Relaxed surfaces of Pd17Se15 (Pm-3m)

Miller indices refer to the conventional cell with roughly a = 10.7 Å. A slab's termination, or an adsorbate's site, needn't be the most stable one. Unless it was free, the lattice is the bulk crystal's, which may come from another functional.

A (100) slab (34 Pd and 30 Se atoms), relaxed in RPBE with the first 32 atoms held:
64
Lattice="10.873 0 0 0 10.873 0 0 0 23.5216" pbc="T T F"
Se 2.47 2.47 5.719
Se 8.403 2.47 5.719
Se 2.47 8.403 5.719
Se 8.403 8.403 5.719
Pd 2.581 0 5.994
Pd 8.292 0 5.994
Pd 0 2.581 5.994
Pd 0 8.292 5.994
Pd 5.437 0 6.145
Pd 0 5.437 6.145
Pd 3.848 3.848 7.416
Pd 7.025 3.848 7.416
Pd 3.848 7.025 7.416
Pd 7.025 7.025 7.416
Se 5.437 1.914 7.708
Se 1.914 5.437 7.708
Se 8.959 5.437 7.708
Se 5.437 8.959 7.708
Se 2.507 0 8.397
Se 8.366 0 8.397
Se 0 2.507 8.397
Se 0 8.366 8.397
Pd 0 0 8.508
Se 5.437 5.437 8.699
Pd 3.826 1.631 9.716
Pd 7.047 1.631 9.716
Pd 1.631 3.826 9.716
Pd 9.242 3.826 9.716
Pd 1.631 7.047 9.716
Pd 9.242 7.047 9.716
Pd 3.826 9.242 9.716
Pd 7.047 9.242 9.716
Pd 0 0 11.313
Se 1.826 1.826 11.33
Se 9.047 1.826 11.33
Se 5.437 2.782 11.35
Se 2.782 5.437 11.35
Pd 5.437 5.437 11.311
Se 8.091 5.437 11.35
Se 5.437 8.091 11.35
Se 1.826 9.047 11.33
Se 9.047 9.047 11.33
Pd 3.795 1.567 12.923
Pd 7.078 1.567 12.923
Pd 1.567 3.795 12.923
Pd 9.307 3.795 12.923
Pd 1.567 7.078 12.923
Pd 9.307 7.078 12.923
Pd 3.795 9.307 12.923
Pd 7.078 9.307 12.923
Se 5.437 5.437 13.845
Pd 0 0 14.086
Se 2.501 0 14.351
Se 8.372 0 14.351
Se 0 2.501 14.351
Se 0 8.372 14.351
Pd 3.898 3.898 14.785
Pd 6.975 3.898 14.785
Pd 3.898 6.975 14.785
Pd 6.975 6.975 14.785
Se 5.437 1.872 14.852
Se 1.872 5.437 14.852
Se 9.001 5.437 14.852
Se 5.437 9.001 14.852

A (100) slab (34 Pd and 30 Se atoms), relaxed in RPBE with the first 32 atoms held:
64
Lattice="10.873 0 0 0 10.873 0 0 0 23.5216" pbc="T T F"
Se 5.437 1.875 6.16
Pd 3.898 3.898 6.21
Pd 6.975 3.898 6.21
Se 1.875 5.437 6.16
Se 8.998 5.437 6.16
Pd 3.898 6.975 6.21
Pd 6.975 6.975 6.21
Se 5.437 8.998 6.16
Se 2.51 0 6.696
Se 8.363 0 6.696
Se 0 2.51 6.696
Se 0 8.363 6.696
Pd 0 0 6.951
Se 5.437 5.437 7.152
Pd 3.813 1.581 8.106
Pd 7.06 1.581 8.106
Pd 1.581 3.813 8.106
Pd 9.292 3.813 8.106
Pd 1.581 7.06 8.106
Pd 9.292 7.06 8.106
Pd 3.813 9.292 8.106
Pd 7.06 9.292 8.106
Pd 0 0 9.695
Se 1.847 1.847 9.695
Se 9.026 1.847 9.695
Se 5.437 2.809 9.695
Se 2.809 5.437 9.695
Pd 5.437 5.437 9.695
Se 8.064 5.437 9.695
Se 5.437 8.064 9.695
Se 1.847 9.026 9.695
Se 9.026 9.026 9.695
Pd 3.835 1.68 11.333
Pd 7.038 1.68 11.333
Pd 1.68 3.835 11.333
Pd 9.193 3.835 11.333
Pd 1.68 7.038 11.333
Pd 9.193 7.038 11.333
Pd 3.835 9.193 11.333
Pd 7.038 9.193 11.333
Pd 0 0 12.497
Se 5.437 5.437 12.474
Se 2.513 0 12.583
Se 8.36 0 12.583
Se 0 2.513 12.583
Se 0 8.36 12.583
Se 5.437 1.925 13.35
Se 1.925 5.437 13.35
Se 8.948 5.437 13.35
Se 5.437 8.948 13.35
Pd 3.86 3.86 13.706
Pd 7.013 3.86 13.706
Pd 3.86 7.013 13.706
Pd 7.013 7.013 13.706
Pd 5.437 0 14.885
Pd 0 5.437 14.885
Pd 2.569 0 14.997
Pd 8.304 0 14.997
Pd 0 2.569 14.997
Pd 0 8.304 14.997
Se 2.453 2.453 15.317
Se 8.42 2.453 15.317
Se 2.453 8.42 15.317
Se 8.42 8.42 15.317

A (100) slab with H added as an adsorbate (1 H, 34 Pd and 30 Se atoms), relaxed in RPBE with the first 32 atoms held:
65
Lattice="10.873 0 0 0 10.873 0 0 0 23.5216" pbc="T T F"
Se 5.437 1.875 6.16
Pd 3.898 3.898 6.21
Pd 6.975 3.898 6.21
Se 1.875 5.437 6.16
Se 8.998 5.437 6.16
Pd 3.898 6.975 6.21
Pd 6.975 6.975 6.21
Se 5.437 8.998 6.16
Se 2.51 0 6.696
Se 8.363 0 6.696
Se 0 2.51 6.696
Se 0 8.363 6.696
Pd 0 0 6.951
Se 5.437 5.437 7.152
Pd 3.813 1.581 8.106
Pd 7.06 1.581 8.106
Pd 1.581 3.813 8.106
Pd 9.292 3.813 8.106
Pd 1.581 7.06 8.106
Pd 9.292 7.06 8.106
Pd 3.813 9.292 8.106
Pd 7.06 9.292 8.106
Pd 0 0 9.695
Se 1.847 1.847 9.695
Se 9.026 1.847 9.695
Se 5.437 2.809 9.695
Se 2.809 5.437 9.695
Pd 5.437 5.437 9.695
Se 8.064 5.437 9.695
Se 5.437 8.064 9.695
Se 1.847 9.026 9.695
Se 9.026 9.026 9.695
Pd 7.04 1.686 11.335
Pd 1.683 3.833 11.328
Pd 9.207 3.838 11.324
Pd 1.683 7.04 11.328
Pd 9.207 7.035 11.324
Pd 7.04 9.187 11.335
Pd 3.84 1.668 11.35
Pd 3.84 9.205 11.35
Pd 0.003 0 12.491
Se 5.406 5.437 12.489
Se 2.505 0 12.57
Se 8.363 0 12.575
Se 0.005 2.517 12.58
Se 0.005 8.356 12.58
Se 1.924 5.437 13.348
Se 8.967 5.437 13.337
Se 5.461 1.948 13.351
Se 5.461 8.925 13.351
Pd 3.839 3.829 13.708
Pd 7.022 3.877 13.705
Pd 3.839 7.044 13.708
Pd 7.022 6.996 13.705
Pd 5.733 0 14.893
Pd 0.005 5.437 14.895
Pd 2.449 0 15.032
Pd 8.487 0 14.983
Pd 10.865 2.583 14.999
Pd 10.865 8.29 14.999
H 4.115 0 15.246
Se 2.416 2.482 15.339
Se 8.428 2.458 15.323
Se 2.416 8.391 15.339
Se 8.428 8.415 15.323

A (100) slab with H added as an adsorbate (1 H, 34 Pd and 30 Se atoms), relaxed in RPBE with the first 32 atoms held:
65
Lattice="10.873 0 0 0 10.873 0 0 0 23.5216" pbc="T T F"
Se 5.437 1.875 6.16
Pd 3.898 3.898 6.21
Pd 6.975 3.898 6.21
Se 1.875 5.437 6.16
Se 8.998 5.437 6.16
Pd 3.898 6.975 6.21
Pd 6.975 6.975 6.21
Se 5.437 8.998 6.16
Se 2.51 0 6.696
Se 8.363 0 6.696
Se 0 2.51 6.696
Se 0 8.363 6.696
Pd 0 0 6.951
Se 5.437 5.437 7.152
Pd 3.813 1.581 8.106
Pd 7.06 1.581 8.106
Pd 1.581 3.813 8.106
Pd 9.292 3.813 8.106
Pd 1.581 7.06 8.106
Pd 9.292 7.06 8.106
Pd 3.813 9.292 8.106
Pd 7.06 9.292 8.106
Pd 0 0 9.695
Se 1.847 1.847 9.695
Se 9.026 1.847 9.695
Se 5.437 2.809 9.695
Se 2.809 5.437 9.695
Pd 5.437 5.437 9.695
Se 8.064 5.437 9.695
Se 5.437 8.064 9.695
Se 1.847 9.026 9.695
Se 9.026 9.026 9.695
Pd 3.83 1.662 11.311
Pd 7.043 1.662 11.311
Pd 1.669 3.844 11.315
Pd 9.204 3.844 11.315
Pd 1.673 7.022 11.327
Pd 9.2 7.022 11.327
Pd 3.838 9.204 11.332
Pd 7.035 9.204 11.332
Se 5.437 5.449 12.457
Pd 0 10.869 12.489
Se 0 2.51 12.561
Se 0 8.35 12.582
Se 2.508 10.87 12.576
Se 8.365 10.87 12.576
Se 5.437 1.884 13.297
Se 1.935 5.411 13.367
Se 8.938 5.411 13.367
Se 5.437 8.93 13.351
Pd 3.859 3.818 13.657
Pd 7.014 3.818 13.657
Pd 3.826 7.033 13.667
Pd 7.047 7.033 13.667
Pd 0 5.421 14.901
Pd 0 2.555 14.973
Pd 0 8.299 14.997
Pd 2.587 10.845 14.993
Pd 5.437 10.827 14.955
Pd 8.286 10.845 14.993
Se 2.46 2.433 15.285
Se 8.413 2.433 15.285
Se 2.451 8.394 15.312
Se 8.422 8.394 15.312
H 5.437 9.682 16.016

A (100) slab with H added as an adsorbate (1 H, 34 Pd and 30 Se atoms), relaxed in RPBE with the first 32 atoms held:
65
Lattice="10.873 0 0 0 10.873 0 0 0 23.5216" pbc="T T F"
Se 5.437 1.875 6.16
Pd 3.898 3.898 6.21
Pd 6.975 3.898 6.21
Se 1.875 5.437 6.16
Se 8.998 5.437 6.16
Pd 3.898 6.975 6.21
Pd 6.975 6.975 6.21
Se 5.437 8.998 6.16
Se 2.51 0 6.696
Se 8.363 0 6.696
Se 0 2.51 6.696
Se 0 8.363 6.696
Pd 0 0 6.951
Se 5.437 5.437 7.152
Pd 3.813 1.581 8.106
Pd 7.06 1.581 8.106
Pd 1.581 3.813 8.106
Pd 9.292 3.813 8.106
Pd 1.581 7.06 8.106
Pd 9.292 7.06 8.106
Pd 3.813 9.292 8.106
Pd 7.06 9.292 8.106
Pd 0 0 9.695
Se 1.847 1.847 9.695
Se 9.026 1.847 9.695
Se 5.437 2.809 9.695
Se 2.809 5.437 9.695
Pd 5.437 5.437 9.695
Se 8.064 5.437 9.695
Se 5.437 8.064 9.695
Se 1.847 9.026 9.695
Se 9.026 9.026 9.695
Pd 3.835 1.666 11.334
Pd 7.037 1.663 11.322
Pd 1.682 3.822 11.336
Pd 9.21 3.837 11.322
Pd 9.207 7.038 11.334
Pd 1.678 7.053 11.35
Pd 3.82 9.196 11.348
Pd 7.05 9.19 11.337
Se 5.491 5.381 12.452
Pd 0.006 10.867 12.502
Se 2.523 0.011 12.625
Se 0.005 2.505 12.58
Se 10.861 8.35 12.622
Se 8.368 10.868 12.58
Se 5.45 1.905 13.335
Se 1.93 5.425 13.313
Se 8.967 5.423 13.336
Se 5.447 8.943 13.313
Pd 7.062 3.811 13.688
Pd 3.881 3.859 13.672
Pd 3.955 6.917 13.689
Pd 7.012 6.991 13.675
Pd 0.015 5.395 14.87
Pd 5.476 10.857 14.87
Pd 0.037 2.538 15.006
Pd 8.333 10.834 15.005
Pd 2.635 0.087 15.091
Pd 10.787 8.24 15.086
Se 8.465 2.406 15.313
Se 2.485 2.495 15.316
Se 2.44 8.432 15.263
Se 8.378 8.385 15.317
H 2.776 8.077 16.675

A (100) slab with CO added as an adsorbate (1 C, 1 O, 34 Pd and 30 Se atoms), relaxed in RPBE with the first 32 atoms held:
66
Lattice="10.873 0 0 0 10.873 0 0 0 23.5216" pbc="T T F"
Se 5.437 1.875 6.16
Pd 3.898 3.898 6.21
Pd 6.975 3.898 6.21
Se 1.875 5.437 6.16
Se 8.998 5.437 6.16
Pd 3.898 6.975 6.21
Pd 6.975 6.975 6.21
Se 5.437 8.998 6.16
Se 2.51 0 6.696
Se 8.363 0 6.696
Se 0 2.51 6.696
Se 0 8.363 6.696
Pd 0 0 6.951
Se 5.437 5.437 7.152
Pd 3.813 1.581 8.106
Pd 7.06 1.581 8.106
Pd 1.581 3.813 8.106
Pd 9.292 3.813 8.106
Pd 1.581 7.06 8.106
Pd 9.292 7.06 8.106
Pd 3.813 9.292 8.106
Pd 7.06 9.292 8.106
Pd 0 0 9.695
Se 1.847 1.847 9.695
Se 9.026 1.847 9.695
Se 5.437 2.809 9.695
Se 2.809 5.437 9.695
Pd 5.437 5.437 9.695
Se 8.064 5.437 9.695
Se 5.437 8.064 9.695
Se 1.847 9.026 9.695
Se 9.026 9.026 9.695
Pd 3.824 1.665 11.323
Pd 7.049 1.665 11.323
Pd 1.674 3.847 11.323
Pd 9.199 3.847 11.323
Pd 1.685 7.026 11.323
Pd 9.188 7.026 11.323
Pd 3.847 9.211 11.328
Pd 7.026 9.211 11.328
Se 5.437 5.454 12.449
Pd 0 -0.001 12.486
Se 2.505 0.002 12.578
Se 8.368 0.002 12.578
Se 0 2.52 12.571
Se 0 8.354 12.555
Se 5.437 1.867 13.319
Se 5.437 9.016 13.344
Se 1.962 5.439 13.368
Se 8.911 5.439 13.368
Pd 3.868 3.837 13.649
Pd 7.005 3.837 13.649
Pd 3.858 7.079 13.646
Pd 7.015 7.079 13.646
Pd 0 5.462 14.864
Pd 2.58 0.025 14.995
Pd 8.293 0.025 14.995
Pd 0 2.597 14.983
Pd 0 8.312 14.966
Pd 5.437 0.164 15.191
Se 2.459 2.478 15.291
Se 8.414 2.478 15.291
Se 2.449 8.432 15.28
Se 8.424 8.432 15.28
C 5.437 10.342 16.971
O 5.437 9.946 18.053

A (100) slab with CO added as an adsorbate (1 C, 1 O, 34 Pd and 30 Se atoms), relaxed in RPBE with the first 32 atoms held:
66
Lattice="10.873 0 0 0 10.873 0 0 0 23.5216" pbc="T T F"
Se 2.47 2.47 5.719
Se 8.403 2.47 5.719
Se 2.47 8.403 5.719
Se 8.403 8.403 5.719
Pd 2.581 0 5.994
Pd 8.292 0 5.994
Pd 0 2.581 5.994
Pd 0 8.292 5.994
Pd 5.437 0 6.145
Pd 0 5.437 6.145
Pd 3.848 3.848 7.416
Pd 7.025 3.848 7.416
Pd 3.848 7.025 7.416
Pd 7.025 7.025 7.416
Se 5.437 1.914 7.708
Se 1.914 5.437 7.708
Se 8.959 5.437 7.708
Se 5.437 8.959 7.708
Se 2.507 0 8.397
Se 8.366 0 8.397
Se 0 2.507 8.397
Se 0 8.366 8.397
Pd 0 0 8.508
Se 5.437 5.437 8.699
Pd 3.826 1.631 9.716
Pd 7.047 1.631 9.716
Pd 1.631 3.826 9.716
Pd 9.242 3.826 9.716
Pd 1.631 7.047 9.716
Pd 9.242 7.047 9.716
Pd 3.826 9.242 9.716
Pd 7.047 9.242 9.716
Pd 0.012 0.012 11.318
Se 9.059 1.837 11.327
Se 5.423 2.778 11.34
Se 2.776 5.423 11.34
Pd 5.405 5.406 11.302
Se 8.073 5.442 11.342
Se 5.441 8.075 11.342
Se 1.836 9.059 11.327
Se 9.056 9.056 11.312
Se 1.845 1.845 11.357
Pd 3.825 1.593 12.946
Pd 7.093 1.595 12.908
Pd 1.591 3.824 12.946
Pd 9.339 3.829 12.893
Pd 1.592 7.092 12.906
Pd 9.285 7.098 12.924
Pd 3.828 9.343 12.891
Pd 7.097 9.289 12.923
Se 5.201 5.204 13.844
Pd 0.014 0.015 14.08
Se 8.383 0.015 14.327
Se 0.014 8.383 14.326
Se 2.524 0.009 14.351
Se 0.005 2.525 14.351
Pd 6.982 3.875 14.747
Pd 6.795 6.798 14.702
Pd 3.872 6.988 14.743
Se 8.933 5.464 14.821
Se 5.463 8.937 14.819
Se 5.479 1.824 14.888
Se 1.824 5.48 14.887
Pd 3.741 3.74 15.226
C 2.994 2.995 16.869
O 2.604 2.608 17.878
